Relaxed structures from a DFT study of CO adsorbed on Mo(110) precovered with 10.7 CO per nm²

They can include metastable forms and reference structures, such as a clean host or a free molecule. Learned potentials proposed many of the starting structures, and made any amorphous part.

A slab (C13Mo64O13), relaxed in rev-vdW-DF2 with the first 32 atoms held:
90
Lattice="10.9074 0 0 -3.6358 10.2836 0 0 0 22.5" pbc="T T F"
Mo 0 0 6
Mo 2.727 0 6
Mo 5.454 0 6
Mo 8.181 0 6
Mo -0.909 2.571 6
Mo 1.818 2.571 6
Mo 4.545 2.571 6
Mo 7.272 2.571 6
Mo -1.818 5.142 6
Mo 0.909 5.142 6
Mo 3.636 5.142 6
Mo 6.363 5.142 6
Mo -2.727 7.713 6
Mo 0 7.713 6
Mo 2.727 7.713 6
Mo 5.454 7.713 6
Mo 0.909 1.285 8.226
Mo 3.636 1.285 8.226
Mo 6.363 1.285 8.226
Mo 9.089 1.285 8.226
Mo 0 3.856 8.226
Mo 2.727 3.856 8.226
Mo 5.454 3.856 8.226
Mo 8.181 3.856 8.226
Mo -0.909 6.427 8.226
Mo 1.818 6.427 8.226
Mo 4.545 6.427 8.226
Mo 7.272 6.427 8.226
Mo -1.818 8.998 8.226
Mo 0.909 8.998 8.226
Mo 3.636 8.998 8.226
Mo 6.363 8.998 8.226
Mo 0.006 0.014 10.44
Mo 2.712 0.021 10.44
Mo 1.818 2.582 10.448
Mo 4.538 2.56 10.423
Mo 9.992 2.568 10.445
Mo 2.74 7.689 10.428
Mo 5.459 7.715 10.442
Mo 4.533 10.272 10.439
Mo 7.271 2.567 10.473
Mo 0.91 5.14 10.453
Mo 3.639 5.143 10.455
Mo 6.371 5.145 10.479
Mo 9.086 5.142 10.48
Mo -2.728 7.718 10.467
Mo 0.014 7.737 10.451
Mo 1.804 10.26 10.454
Mo 0.909 8.978 12.586
Mo 0.88 1.263 12.691
Mo 3.634 1.274 12.673
Mo 6.395 1.339 12.709
Mo 9.12 1.324 12.677
Mo 2.742 3.834 12.698
Mo 8.232 3.828 12.69
Mo 0.067 3.857 12.678
Mo 5.497 3.916 12.705
Mo -0.949 6.381 12.708
Mo 4.495 6.436 12.673
Mo 1.817 6.454 12.691
Mo 7.227 6.471 12.692
Mo -1.851 8.961 12.683
Mo 3.66 9.037 12.674
Mo 6.332 8.978 12.673
C -1.543 5.104 14.134
C 6.106 5.195 14.125
C 4.158 0.383 14.42
C 6.515 2.244 14.538
C 3.551 3.369 14.513
C 1.084 6.913 14.529
C -1.732 8.124 14.54
C 1.346 0.699 14.593
C 0.775 3.622 14.578
C 3.851 6.724 14.587
C 3.411 9.649 14.6
C 9.425 1.48 14.699
C 6.267 8.785 14.72
O 6.675 5.896 14.947
O 8.822 4.401 14.967
O 4.299 0.037 15.525
O 3.794 3.248 15.643
O 1.45 0.567 15.74
O 6.579 2.494 15.67
O 0.905 3.596 15.729
O 3.743 6.771 15.739
O 0.871 7.09 15.656
O -1.759 7.889 15.676
O 3.375 9.792 15.749
O 9.5 1.56 15.845
O 6.242 8.711 15.866

A slab (C13Mo64O13), relaxed in rev-vdW-DF2 with the first 32 atoms held:
90
Lattice="10.9074 0 0 -3.6358 10.2836 0 0 0 22.5" pbc="T T F"
Mo 0 0 6
Mo 2.727 0 6
Mo 5.454 0 6
Mo 8.181 0 6
Mo -0.909 2.571 6
Mo 1.818 2.571 6
Mo 4.545 2.571 6
Mo 7.272 2.571 6
Mo -1.818 5.142 6
Mo 0.909 5.142 6
Mo 3.636 5.142 6
Mo 6.363 5.142 6
Mo -2.727 7.713 6
Mo 0 7.713 6
Mo 2.727 7.713 6
Mo 5.454 7.713 6
Mo 0.909 1.285 8.226
Mo 3.636 1.285 8.226
Mo 6.363 1.285 8.226
Mo 9.089 1.285 8.226
Mo 0 3.856 8.226
Mo 2.727 3.856 8.226
Mo 5.454 3.856 8.226
Mo 8.181 3.856 8.226
Mo -0.909 6.427 8.226
Mo 1.818 6.427 8.226
Mo 4.545 6.427 8.226
Mo 7.272 6.427 8.226
Mo -1.818 8.998 8.226
Mo 0.909 8.998 8.226
Mo 3.636 8.998 8.226
Mo 6.363 8.998 8.226
Mo 0.005 0.014 10.441
Mo 2.712 0.02 10.442
Mo 1.818 2.582 10.449
Mo 4.538 2.559 10.424
Mo 9.992 2.569 10.445
Mo 2.741 7.69 10.425
Mo 5.459 7.715 10.441
Mo 4.534 10.272 10.44
Mo 7.271 2.568 10.474
Mo 0.91 5.14 10.454
Mo 3.639 5.143 10.455
Mo 6.371 5.145 10.478
Mo 9.086 5.142 10.48
Mo -2.728 7.717 10.467
Mo 0.015 7.736 10.451
Mo 1.804 10.26 10.453
Mo 0.916 8.977 12.585
Mo 0.883 1.267 12.692
Mo 3.64 1.276 12.674
Mo 6.396 1.341 12.71
Mo 9.121 1.327 12.679
Mo 2.745 3.836 12.701
Mo 8.233 3.831 12.689
Mo 0.069 3.858 12.679
Mo 5.498 3.918 12.704
Mo -0.947 6.384 12.706
Mo 4.5 6.439 12.672
Mo 1.82 6.452 12.688
Mo 7.229 6.473 12.69
Mo -1.849 8.965 12.683
Mo 3.662 9.039 12.672
Mo 6.332 8.983 12.673
C -1.537 5.105 14.136
C 6.114 5.192 14.127
C 4.2 0.379 14.406
C 6.546 2.241 14.539
C 3.565 3.362 14.508
C -1.668 8.138 14.538
C 1.391 0.711 14.584
C 0.786 3.622 14.575
C 3.879 6.744 14.591
C 1.107 6.852 14.55
C 3.463 9.652 14.605
C 9.465 1.468 14.694
C 6.34 8.776 14.72
O 8.835 4.402 14.972
O 6.682 5.885 14.955
O 4.352 0.021 15.507
O 3.811 3.236 15.638
O 1.508 0.584 15.73
O 6.615 2.492 15.67
O 0.919 3.595 15.726
O 3.779 6.797 15.743
O 0.9 6.998 15.682
O -1.674 7.914 15.677
O 9.548 1.547 15.84
O 3.445 9.801 15.753
O 6.332 8.702 15.867

A slab (C13Mo64O13), relaxed in rev-vdW-DF2 with the first 32 atoms held:
90
Lattice="10.9074 0 0 -3.6358 10.2836 0 0 0 22.5" pbc="T T F"
Mo 0 0 6
Mo 2.727 0 6
Mo 5.454 0 6
Mo 8.181 0 6
Mo -0.909 2.571 6
Mo 1.818 2.571 6
Mo 4.545 2.571 6
Mo 7.272 2.571 6
Mo -1.818 5.142 6
Mo 0.909 5.142 6
Mo 3.636 5.142 6
Mo 6.363 5.142 6
Mo -2.727 7.713 6
Mo 0 7.713 6
Mo 2.727 7.713 6
Mo 5.454 7.713 6
Mo 0.909 1.285 8.226
Mo 3.636 1.285 8.226
Mo 6.363 1.285 8.226
Mo 9.089 1.285 8.226
Mo 0 3.856 8.226
Mo 2.727 3.856 8.226
Mo 5.454 3.856 8.226
Mo 8.181 3.856 8.226
Mo -0.909 6.427 8.226
Mo 1.818 6.427 8.226
Mo 4.545 6.427 8.226
Mo 7.272 6.427 8.226
Mo -1.818 8.998 8.226
Mo 0.909 8.998 8.226
Mo 3.636 8.998 8.226
Mo 6.363 8.998 8.226
Mo 1.823 2.578 10.447
Mo 4.533 2.564 10.436
Mo 3.647 5.16 10.445
Mo 6.356 5.151 10.439
Mo 5.487 7.708 10.445
Mo -0.923 10.279 10.448
Mo 1.785 10.281 10.43
Mo 4.527 10.263 10.446
Mo 0.001 0.002 10.459
Mo -0.894 2.565 10.463
Mo 7.271 2.568 10.472
Mo 0.926 5.131 10.455
Mo 9.083 5.132 10.485
Mo -0.019 7.688 10.471
Mo 2.741 7.731 10.457
Mo 8.159 7.715 10.453
Mo 8.147 3.873 12.611
Mo -0.902 6.428 12.626
Mo 3.647 9.018 12.586
Mo 0.922 1.239 12.694
Mo 3.644 1.324 12.688
Mo 6.388 1.344 12.671
Mo 9.125 1.34 12.706
Mo 2.709 3.812 12.68
Mo 0.022 3.853 12.669
Mo 5.455 3.888 12.671
Mo 1.794 6.382 12.704
Mo 4.507 6.388 12.687
Mo -1.798 9.016 12.693
Mo 0.93 9.031 12.683
Mo 6.329 8.999 12.705
Mo 7.282 6.446 12.762
C 10.001 2.438 14.134
C 8.377 5.509 14.273
C 1.937 8.909 14.44
C 7.151 1.647 14.538
C 0.869 6.028 14.483
C 6.568 7.155 14.546
C -1.112 8.436 14.515
C 5.596 9.67 14.48
C 1.302 0.681 14.621
C 4.261 1.134 14.623
C 3.724 6.452 14.567
C 2.518 3.536 14.703
C 5.532 4.128 14.711
O -0.457 3.182 14.982
O 8.654 5.236 15.385
O 2.304 8.909 15.547
O 0.595 5.9 15.606
O -0.94 8.231 15.646
O 5.348 9.848 15.602
O 7.36 1.81 15.668
O 3.558 6.447 15.715
O 6.421 7.262 15.695
O 1.347 0.555 15.771
O 4.416 1.104 15.77
O 2.429 3.451 15.847
O 5.601 4.222 15.856

A slab (C13Mo64O13), relaxed in rev-vdW-DF2 with the first 32 atoms held:
90
Lattice="10.9074 0 0 -3.6358 10.2836 0 0 0 22.5" pbc="T T F"
Mo 0 0 6
Mo 2.727 0 6
Mo 5.454 0 6
Mo 8.181 0 6
Mo -0.909 2.571 6
Mo 1.818 2.571 6
Mo 4.545 2.571 6
Mo 7.272 2.571 6
Mo -1.818 5.142 6
Mo 0.909 5.142 6
Mo 3.636 5.142 6
Mo 6.363 5.142 6
Mo -2.727 7.713 6
Mo 0 7.713 6
Mo 2.727 7.713 6
Mo 5.454 7.713 6
Mo 0.909 1.285 8.226
Mo 3.636 1.285 8.226
Mo 6.363 1.285 8.226
Mo 9.089 1.285 8.226
Mo 0 3.856 8.226
Mo 2.727 3.856 8.226
Mo 5.454 3.856 8.226
Mo 8.181 3.856 8.226
Mo -0.909 6.427 8.226
Mo 1.818 6.427 8.226
Mo 4.545 6.427 8.226
Mo 7.272 6.427 8.226
Mo -1.818 8.998 8.226
Mo 0.909 8.998 8.226
Mo 3.636 8.998 8.226
Mo 6.363 8.998 8.226
Mo -0.005 0.031 10.425
Mo -0.911 2.582 10.444
Mo 1.807 2.597 10.434
Mo 7.265 2.552 10.44
Mo 0.008 7.691 10.444
Mo 2.733 7.703 10.45
Mo 5.455 7.727 10.441
Mo 1.829 10.252 10.433
Mo 4.545 10.282 10.444
Mo 4.526 2.538 10.45
Mo -1.811 5.132 10.455
Mo 0.912 5.145 10.461
Mo 6.366 5.145 10.479
Mo 3.639 5.153 10.457
Mo -2.728 7.714 10.482
Mo -0.914 10.279 10.496
Mo 3.661 1.314 12.598
Mo 7.263 6.457 12.642
Mo -1.824 9.027 12.618
Mo 0.87 1.27 12.679
Mo 6.41 1.346 12.686
Mo 9.087 1.308 12.674
Mo 2.741 3.834 12.692
Mo 0.016 3.87 12.7
Mo 5.506 3.899 12.688
Mo 8.243 3.909 12.692
Mo 1.815 6.427 12.716
Mo 4.515 6.425 12.705
Mo -0.903 6.469 12.699
Mo 0.952 9.036 12.676
Mo 3.668 9.017 12.693
Mo 6.335 8.973 12.666
C 6.091 5.051 14.282
C -1.808 7.172 14.376
C 1.207 0.494 14.523
C 3.535 3.313 14.487
C 0.942 6.73 14.538
C 0.457 9.824 14.473
C 6.383 2.117 14.573
C 0.76 3.504 14.566
C 8.943 4.166 14.595
C 3.721 6.622 14.58
C 3.27 9.513 14.632
C 9.307 1.206 14.717
C 6.176 8.519 14.651
O 6.318 5.372 15.397
O -2.097 7.427 15.479
O 3.768 3.118 15.61
O 0.32 10.137 15.585
O 1.278 0.226 15.65
O 6.435 2.342 15.709
O 0.923 3.405 15.711
O 9.074 4.318 15.736
O 3.582 6.634 15.731
O 0.737 6.811 15.681
O 6.109 8.35 15.79
O 3.191 9.639 15.779
O 9.364 1.191 15.866

A slab (C13Mo64O13), relaxed in rev-vdW-DF2 with the first 32 atoms held:
90
Lattice="10.9074 0 0 -3.6358 10.2836 0 0 0 22.5" pbc="T T F"
Mo 0 0 6
Mo 2.727 0 6
Mo 5.454 0 6
Mo 8.181 0 6
Mo -0.909 2.571 6
Mo 1.818 2.571 6
Mo 4.545 2.571 6
Mo 7.272 2.571 6
Mo -1.818 5.142 6
Mo 0.909 5.142 6
Mo 3.636 5.142 6
Mo 6.363 5.142 6
Mo -2.727 7.713 6
Mo 0 7.713 6
Mo 2.727 7.713 6
Mo 5.454 7.713 6
Mo 0.909 1.285 8.226
Mo 3.636 1.285 8.226
Mo 6.363 1.285 8.226
Mo 9.089 1.285 8.226
Mo 0 3.856 8.226
Mo 2.727 3.856 8.226
Mo 5.454 3.856 8.226
Mo 8.181 3.856 8.226
Mo -0.909 6.427 8.226
Mo 1.818 6.427 8.226
Mo 4.545 6.427 8.226
Mo 7.272 6.427 8.226
Mo -1.818 8.998 8.226
Mo 0.909 8.998 8.226
Mo 3.636 8.998 8.226
Mo 6.363 8.998 8.226
Mo 5.465 0.017 10.418
Mo 8.209 0.03 10.442
Mo 6.331 5.14 10.433
Mo 5.454 7.72 10.438
Mo 8.166 7.711 10.438
Mo -3.604 10.275 10.437
Mo -0.891 2.555 10.463
Mo 1.827 2.567 10.463
Mo 4.526 2.572 10.466
Mo 7.266 2.604 10.467
Mo 0.933 5.146 10.471
Mo 3.639 5.134 10.45
Mo 9.086 5.136 10.478
Mo -0.018 7.712 10.461
Mo 2.731 7.711 10.479
Mo -0.916 10.278 10.463
Mo 9.097 1.258 12.588
Mo 8.163 3.865 12.601
Mo -0.933 6.431 12.627
Mo 1.825 6.413 12.623
Mo 0.89 1.242 12.709
Mo 3.659 1.264 12.717
Mo 6.378 1.268 12.666
Mo -0.027 3.84 12.7
Mo 5.471 3.891 12.706
Mo 4.53 6.401 12.684
Mo 7.271 6.47 12.667
Mo 0.866 8.947 12.674
Mo 3.594 8.933 12.698
Mo -1.819 9.011 12.705
Mo 6.339 8.96 12.667
Mo 2.714 3.834 12.784
C 0.048 7.862 14.21
C 7.369 0.907 14.394
C -1.039 4.36 14.369
C 1.746 4.74 14.372
C 4.414 0.505 14.464
C 0.106 1.76 14.514
C 3.515 3.064 14.521
C 6.406 3.6 14.481
C 2.921 8.304 14.513
C 5.831 8.954 14.645
C -2.174 9.604 14.63
C 4.745 5.963 14.672
C 7.719 6.643 14.653
O -0.146 7.439 15.303
O 7.717 0.857 15.508
O -1.366 4.513 15.479
O 1.553 5.078 15.479
O 4.615 0.271 15.588
O -0.197 1.875 15.632
O 6.74 3.545 15.595
O 2.706 8.078 15.632
O 3.698 2.948 15.666
O 4.768 5.838 15.819
O 7.863 6.734 15.793
O 5.704 8.92 15.792
O -2.208 9.729 15.779
